Relaxed structures: Pm-3m SrZrO3(110) on R-3m Sr2NBr(10-14)

4 cells of SrZrO3(110) on 3 of Sr2NBr(10-14), with [001] along [20-2-1]; the film is strained by +3.6% and +0.5% in the plane and −1.0% along its normal. The learned potential PET-MAD placed the film on the substrate, for up to three pairs of terminations. DFT then relaxed up to 6 Å on each side of the interface, with the rest of the substrate held and the rest of the film rigid, and the same atoms of each slab alone.

The interface (21 Br, 21 N, 84 O, 70 Sr and 28 Zr atoms), relaxed in r2SCAN+rVV10:
224
Lattice="0 8.5768 0 -11.7692 0 0 0 0 53.76" pbc="T T F"
Br -7.851 2.003 7.296
Br -3.928 2.003 7.296
Br -0.005 2.003 7.296
Sr -9.806 4.688 7.32
Sr -5.883 4.688 7.32
Sr -1.96 4.688 7.32
N -7.849 6.227 7.729
N -3.926 6.227 7.729
N -0.003 6.227 7.729
Sr -9.811 8.01 7.766
Sr -5.888 8.01 7.766
Sr -1.965 8.01 7.766
Sr -7.85 6.427 10.201
Sr -3.927 6.427 10.201
Sr -0.004 6.427 10.201
Br -9.809 3.846 10.379
Br -5.886 3.846 10.379
Br -1.963 3.846 10.379
N -9.811 8.18 10.39
N -5.888 8.18 10.39
N -1.964 8.18 10.39
Sr -11.768 1.31 10.607
Sr -7.845 1.31 10.607
Sr -3.922 1.31 10.607
Sr -9.808 8.246 13.013
Sr -5.885 8.246 13.013
Sr -1.962 8.246 13.013
N -7.846 1.399 13.271
N -3.923 1.399 13.271
N 0 1.399 13.271
Br -7.846 5.688 13.271
Br -3.923 5.688 13.271
Br 0 5.688 13.271
Sr -9.808 3.128 13.529
Sr -5.885 3.128 13.529
Sr -1.962 3.128 13.529
Sr -7.846 1.464 15.898
Sr -3.923 1.464 15.898
Sr 0 1.464 15.898
N -9.808 3.193 16.156
N -5.885 3.193 16.156
N -1.962 3.193 16.156
Br -9.808 7.482 16.156
Br -5.885 7.482 16.156
Br -1.962 7.482 16.156
Sr -7.846 4.923 16.414
Sr -3.923 4.923 16.414
Sr 0 4.923 16.414
Sr -9.808 3.259 18.783
Sr -5.885 3.259 18.783
Sr -1.962 3.259 18.783
Br -7.846 0.7 19.041
Br -3.923 0.7 19.041
Br 0 0.7 19.041
N -7.846 4.988 19.041
N -3.923 4.988 19.041
N 0 4.988 19.041
Sr -9.808 6.717 19.299
Sr -5.885 6.717 19.299
Sr -1.962 6.717 19.299
Sr -7.863 5.06 21.68
Sr -3.909 5.056 21.669
Sr -0.015 5.081 21.698
Br -5.918 2.499 21.863
Br -1.931 2.533 21.924
N -1.956 6.744 21.881
N -5.935 6.782 21.898
Br -9.836 2.517 21.956
N -9.804 6.79 21.976
Sr -3.887 8.501 22.024
Sr -7.884 8.487 22.171
Sr -0.051 8.464 22.257
N -3.997 0.126 24.416
Sr -5.835 6.919 24.434
N -0.104 0.104 24.815
Sr -5.797 1.713 24.815
Br -3.998 4.366 24.796
Sr -9.802 6.904 24.761
Sr -2.129 6.966 24.765
N -7.762 0.099 24.881
Br -7.735 4.345 24.906
Sr -9.806 1.747 24.967
Sr -2.132 1.76 24.959
Br -0.092 4.372 25.431
O -9.155 6.522 27.127
O -9.112 2.216 27.191
O -2.992 2.18 27.217
O -2.964 6.6 27.194
Sr -7.855 0.031 27.592
Sr -7.879 4.39 28.123
Sr -1.918 4.401 28.086
Sr -1.706 0.081 28.234
Zr -4.507 6.574 28.405
Zr -10.51 2.237 28.548
Zr -4.518 2.229 28.459
Zr -10.511 6.524 28.516
O -4.681 0.11 28.57
O -4.516 4.397 28.556
O -10.693 0.093 28.69
O -10.457 4.382 28.747
O -6.568 2.314 29.135
O -6.569 6.481 29.122
O -0.746 2.315 29.194
O -0.739 6.453 29.194
O -9.339 2.196 30.098
O -3.491 2.216 30.096
O -9.323 6.578 30.065
O -3.482 6.582 30.062
Zr -7.42 2.221 31.017
Zr -7.418 6.557 31.007
O -1.574 0.102 31.089
Zr -1.561 2.26 31.078
O -7.489 4.392 31.108
Zr -1.563 6.522 31.074
O -7.405 0.102 31.203
Sr -4.356 4.406 31.231
O -1.656 4.392 31.164
Sr -10.178 0.09 31.288
Sr -4.373 0.095 31.258
Sr -10.136 4.395 31.3
O -8.891 2.246 32.534
O -5.949 2.246 32.534
O -3.006 2.246 32.534
O -0.064 2.246 32.534
O -8.891 6.535 32.534
O -5.949 6.535 32.534
O -3.006 6.535 32.534
O -0.064 6.535 32.534
O -10.362 0.102 33.983
Sr -7.42 0.102 33.983
O -4.478 0.102 33.983
Sr -1.535 0.102 33.983
Zr -10.362 2.246 33.983
Zr -4.478 2.246 33.983
O -10.362 4.391 33.983
Sr -7.42 4.391 33.983
O -4.478 4.391 33.983
Sr -1.535 4.391 33.983
Zr -10.362 6.535 33.983
Zr -4.478 6.535 33.983
O -8.891 2.246 35.431
O -5.949 2.246 35.431
O -3.006 2.246 35.431
O -0.064 2.246 35.431
O -8.891 6.535 35.431
O -5.949 6.535 35.431
O -3.006 6.535 35.431
O -0.064 6.535 35.431
Sr -10.362 0.102 36.879
O -7.42 0.102 36.879
Sr -4.478 0.102 36.879
O -1.535 0.102 36.879
Zr -7.42 2.246 36.879
Zr -1.535 2.246 36.879
Sr -10.362 4.391 36.879
O -7.42 4.391 36.879
Sr -4.478 4.391 36.879
O -1.535 4.391 36.879
Zr -7.42 6.535 36.879
Zr -1.535 6.535 36.879
O -8.891 2.246 38.328
O -5.949 2.246 38.328
O -3.006 2.246 38.328
O -0.064 2.246 38.328
O -8.891 6.535 38.328
O -5.949 6.535 38.328
O -3.006 6.535 38.328
O -0.064 6.535 38.328
O -10.362 0.102 39.776
Sr -7.42 0.102 39.776
O -4.478 0.102 39.776
Sr -1.535 0.102 39.776
Zr -10.362 2.246 39.776
Zr -4.478 2.246 39.776
O -10.362 4.391 39.776
Sr -7.42 4.391 39.776
O -4.478 4.391 39.776
Sr -1.535 4.391 39.776
Zr -10.362 6.535 39.776
Zr -4.478 6.535 39.776
O -8.891 2.246 41.225
O -5.949 2.246 41.225
O -3.006 2.246 41.225
O -0.064 2.246 41.225
O -8.891 6.535 41.225
O -5.949 6.535 41.225
O -3.006 6.535 41.225
O -0.064 6.535 41.225
Sr -10.205 0.104 42.545
Sr -4.321 0.104 42.545
Sr -10.205 4.393 42.545
Sr -4.321 4.393 42.545
O -7.502 0.104 42.68
O -1.617 0.104 42.68
Zr -7.402 2.25 42.714
Zr -1.518 2.25 42.714
O -7.502 4.392 42.68
O -1.617 4.392 42.68
Zr -7.402 6.538 42.714
Zr -1.518 6.538 42.714
O -9.315 2.246 43.733
O -3.43 2.246 43.733
O -9.315 6.535 43.733
O -3.43 6.535 43.733
O -6.359 2.248 44.447
O -0.474 2.248 44.447
O -6.359 6.536 44.447
O -0.474 6.536 44.447
O -10.572 0.104 45.509
O -4.688 0.104 45.509
Zr -10.209 2.248 45.464
Zr -4.324 2.248 45.464
O -10.572 4.393 45.509
O -4.688 4.393 45.509
Zr -10.209 6.536 45.464
Zr -4.324 6.536 45.464
Sr -7.388 0.107 45.556
Sr -1.504 0.107 45.556
Sr -7.388 4.396 45.556
Sr -1.504 4.396 45.556
O -8.554 2.246 46.435
O -2.67 2.246 46.435
O -8.554 6.534 46.435
O -2.67 6.534 46.435

The strained slab of Pm-3m SrZrO3(110) alone (84 O, 28 Sr and 28 Zr atoms), relaxed in r2SCAN+rVV10:
140
Lattice="0 8.5768 0 -11.7692 0 0 0 0 33.6" pbc="T T F"
O -8.619 2.268 7.241
O -2.735 2.268 7.241
O -8.619 6.557 7.242
O -2.735 6.557 7.242
Sr -7.438 0.123 8.127
Sr -1.553 0.124 8.128
Sr -7.44 4.412 8.129
Sr -1.556 4.412 8.127
O -10.622 0.124 8.193
O -4.74 0.124 8.19
Zr -10.263 2.268 8.223
Zr -4.378 2.267 8.223
O -10.62 4.412 8.197
O -4.734 4.412 8.2
Zr -10.263 6.556 8.223
Zr -4.379 6.558 8.223
O -6.403 2.269 9.235
O -0.518 2.268 9.235
O -6.403 6.555 9.235
O -0.518 6.556 9.235
O -9.354 2.267 9.946
O -3.469 2.263 9.946
O -9.354 6.558 9.946
O -3.469 6.562 9.946
O -7.531 0.123 10.993
O -1.645 0.123 10.994
Zr -7.449 2.268 10.972
Zr -1.564 2.268 10.972
O -7.534 4.412 10.992
O -1.651 4.412 10.99
Zr -7.449 6.557 10.972
Zr -1.564 6.557 10.972
Sr -10.267 0.124 11.127
Sr -4.381 0.124 11.129
Sr -10.264 4.412 11.126
Sr -4.38 4.412 11.124
O -8.937 2.267 12.455
O -5.994 2.267 12.455
O -3.052 2.267 12.455
O -0.11 2.267 12.455
O -8.937 6.556 12.455
O -5.994 6.556 12.455
O -3.052 6.556 12.455
O -0.11 6.556 12.455
O -10.408 0.123 13.903
Sr -7.466 0.123 13.903
O -4.523 0.123 13.903
Sr -1.581 0.123 13.903
Zr -10.408 2.267 13.903
Zr -4.523 2.267 13.903
O -10.408 4.411 13.903
Sr -7.466 4.411 13.903
O -4.523 4.411 13.903
Sr -1.581 4.411 13.903
Zr -10.408 6.556 13.903
Zr -4.523 6.556 13.903
O -8.937 2.267 15.352
O -5.994 2.267 15.352
O -3.052 2.267 15.352
O -0.11 2.267 15.352
O -8.937 6.556 15.352
O -5.994 6.556 15.352
O -3.052 6.556 15.352
O -0.11 6.556 15.352
Sr -10.408 0.123 16.8
O -7.466 0.123 16.8
Sr -4.523 0.123 16.8
O -1.581 0.123 16.8
Zr -7.466 2.267 16.8
Zr -1.581 2.267 16.8
Sr -10.408 4.411 16.8
O -7.466 4.411 16.8
Sr -4.523 4.411 16.8
O -1.581 4.411 16.8
Zr -7.466 6.556 16.8
Zr -1.581 6.556 16.8
O -8.937 2.267 18.249
O -5.994 2.267 18.249
O -3.052 2.267 18.249
O -0.11 2.267 18.249
O -8.937 6.556 18.249
O -5.994 6.556 18.249
O -3.052 6.556 18.249
O -0.11 6.556 18.249
O -10.408 0.123 19.697
Sr -7.466 0.123 19.697
O -4.523 0.123 19.697
Sr -1.581 0.123 19.697
Zr -10.408 2.267 19.697
Zr -4.523 2.267 19.697
O -10.408 4.411 19.697
Sr -7.466 4.411 19.697
O -4.523 4.411 19.697
Sr -1.581 4.411 19.697
Zr -10.408 6.556 19.697
Zr -4.523 6.556 19.697
O -8.937 2.267 21.146
O -5.994 2.267 21.146
O -3.052 2.267 21.146
O -0.11 2.267 21.146
O -8.937 6.556 21.146
O -5.994 6.556 21.146
O -3.052 6.556 21.146
O -0.11 6.556 21.146
Sr -10.251 0.125 22.466
Sr -4.366 0.125 22.466
Sr -10.251 4.413 22.466
Sr -4.366 4.413 22.466
O -7.547 0.125 22.601
O -1.663 0.125 22.601
Zr -7.448 2.27 22.635
Zr -1.563 2.27 22.635
O -7.547 4.413 22.601
O -1.663 4.413 22.601
Zr -7.448 6.559 22.635
Zr -1.563 6.559 22.635
O -9.361 2.267 23.653
O -3.476 2.267 23.653
O -9.361 6.556 23.653
O -3.476 6.556 23.653
O -6.405 2.269 24.368
O -0.52 2.269 24.368
O -6.405 6.557 24.368
O -0.52 6.557 24.368
O -10.618 0.125 25.43
O -4.733 0.125 25.43
Zr -10.254 2.268 25.385
Zr -4.37 2.268 25.385
O -10.618 4.413 25.43
O -4.733 4.413 25.43
Zr -10.254 6.557 25.385
Zr -4.37 6.557 25.385
Sr -7.434 0.128 25.477
Sr -1.55 0.128 25.477
Sr -7.434 4.416 25.477
Sr -1.55 4.416 25.477
O -8.6 2.267 26.356
O -2.715 2.267 26.356
O -8.6 6.555 26.356
O -2.715 6.555 26.356
